Relaxed point defects in BeSiAs2 (I-42d)

Each is one defect in a periodic cell, named by the atoms that it adds and removes. Nearby atoms may have rearranged, and its site needn't be the most stable one. Unless it was free, the lattice is the bulk crystal's, which may come from another functional.

Li in place of one Be atom (As64Be31LiSi32, charge -1), relaxed in r2SCAN:
128
Lattice="0 -10.6693 -10.6465 -10.6693 0 -10.6465 10.6693 0 -10.6465" pbc="T T T"
As -1.345 -9.258 -27.962
Be -2.666 -8.012 -26.615
Be 2.671 -8.004 -26.613
As -3.916 -9.343 -25.291
As 1.423 -9.346 -25.293
As -1.425 -6.667 -25.292
Si 0.003 -8.003 -23.967
Be -2.662 -5.333 -23.945
Be 2.672 -5.337 -23.948
As -6.67 -9.421 -22.619
As -1.327 -9.425 -22.629
As 4.009 -9.427 -22.63
As -4.006 -6.582 -22.63
As 1.327 -6.581 -22.626
As -1.331 -4.086 -22.623
Si -7.988 -7.989 -21.268
Si -2.667 -8.002 -21.299
Si 2.67 -8.004 -21.301
Be -5.335 -5.335 -21.29
Be -0.003 -5.331 -21.286
Be 5.334 -5.335 -21.285
Si -2.681 -2.683 -21.269
Li -0.001 0.001 -21.276
As -4.091 -9.331 -19.964
As 1.246 -9.332 -19.963
As 6.588 -9.332 -19.971
As -6.553 -6.655 -19.967
As -1.244 -6.675 -19.963
As 4.092 -6.676 -19.963
As -4.115 -4.016 -19.967
As 1.245 -3.988 -19.973
As -9.364 -9.265 -19.907
As -1.304 -1.408 -19.908
Si -7.989 -10.642 -18.639
Be -10.66 -7.993 -18.613
Be -5.331 -7.997 -18.619
Be 0 -8.002 -18.621
Be 5.339 -8.011 -18.629
Si -2.671 -5.333 -18.639
Si 2.662 -5.331 -18.647
Be -5.339 -2.674 -18.619
Be -0.01 -2.679 -18.613
Si -2.678 -0.031 -18.64
As -6.657 -9.252 -17.293
As -1.337 -9.249 -17.298
As 3.995 -9.247 -17.3
As -9.331 -6.757 -17.301
As -3.99 -6.758 -17.299
As 1.339 -6.752 -17.304
As 6.676 -6.76 -17.308
As -6.679 -3.914 -17.298
As -1.338 -3.915 -17.3
As 3.994 -3.912 -17.306
As -4.012 -1.42 -17.294
As 1.347 -1.415 -17.317
Si -5.328 -10.664 -15.973
Be -2.664 -7.999 -15.956
Be 2.66 -8.003 -15.961
Si -10.663 -5.341 -15.978
Si -5.334 -5.336 -15.974
Si -0.005 -5.331 -15.978
Si 5.335 -5.337 -15.98
Be -8.005 -2.671 -15.956
Be -2.672 -2.666 -15.966
Be 2.666 -2.659 -15.968
Si 0.001 -0.002 -15.989
As -3.909 -9.345 -14.642
As 1.417 -9.335 -14.634
As -6.757 -6.667 -14.642
As 3.911 -6.664 -14.642
As -1.418 -6.649 -14.649
As -9.25 -4.022 -14.649
As -3.912 -4.004 -14.643
As 1.426 -4.005 -14.647
As 6.759 -4.008 -14.643
As -6.76 -1.326 -14.64
As -1.423 -1.326 -14.646
As 3.917 -1.329 -14.643
Be -2.677 -10.662 -13.31
Si -5.329 -7.999 -13.314
Si -0.024 -7.992 -13.316
Si 5.33 -8.008 -13.311
Be -2.673 -5.334 -13.302
Be 2.66 -5.339 -13.299
Si -10.645 -2.681 -13.316
Si -5.34 -2.672 -13.314
Si -0.002 -2.669 -13.32
Si 5.34 -2.665 -13.311
Be -7.995 -0.009 -13.308
Be -2.669 0 -13.303
Be 2.668 -0.002 -13.303
As -1.385 -9.371 -12.041
As -4.024 -6.56 -11.974
As 1.331 -6.587 -11.975
As -6.645 -4.112 -11.975
As -1.327 -4.092 -11.981
As 4.006 -4.091 -11.985
As -9.285 -1.301 -12.039
As 6.67 -1.251 -11.972
As -4.009 -1.245 -11.982
As 1.327 -1.248 -11.981
Si -2.673 -7.996 -10.685
Si -7.994 -2.676 -10.685
Si -2.669 -2.668 -10.655
Si 2.668 -2.67 -10.652
Be 0.003 -5.34 -10.64
Be -5.341 -0.001 -10.639
Be 0 -0.001 -10.639
Be 5.34 0 -10.639
As -1.244 -6.684 -9.328
As -4.09 -3.996 -9.316
As 1.244 -3.997 -9.316
As -6.587 -1.34 -9.325
As -1.245 -1.34 -9.318
As 4.092 -1.341 -9.319
Si -2.661 -5.343 -8
Si 2.672 -5.339 -7.992
Be -5.339 -2.66 -7.983
Be -0.001 -2.669 -7.974
Si -2.668 0.001 -7.988
Si 2.668 -0.004 -7.988
As -1.339 -3.92 -6.657
As -3.994 -1.425 -6.655
As 1.337 -1.424 -6.653
Be -2.661 -2.667 -5.314
Si 0.001 -0.002 -5.319
Si 5.329 -0.009 -5.326
As -1.417 -1.337 -3.986
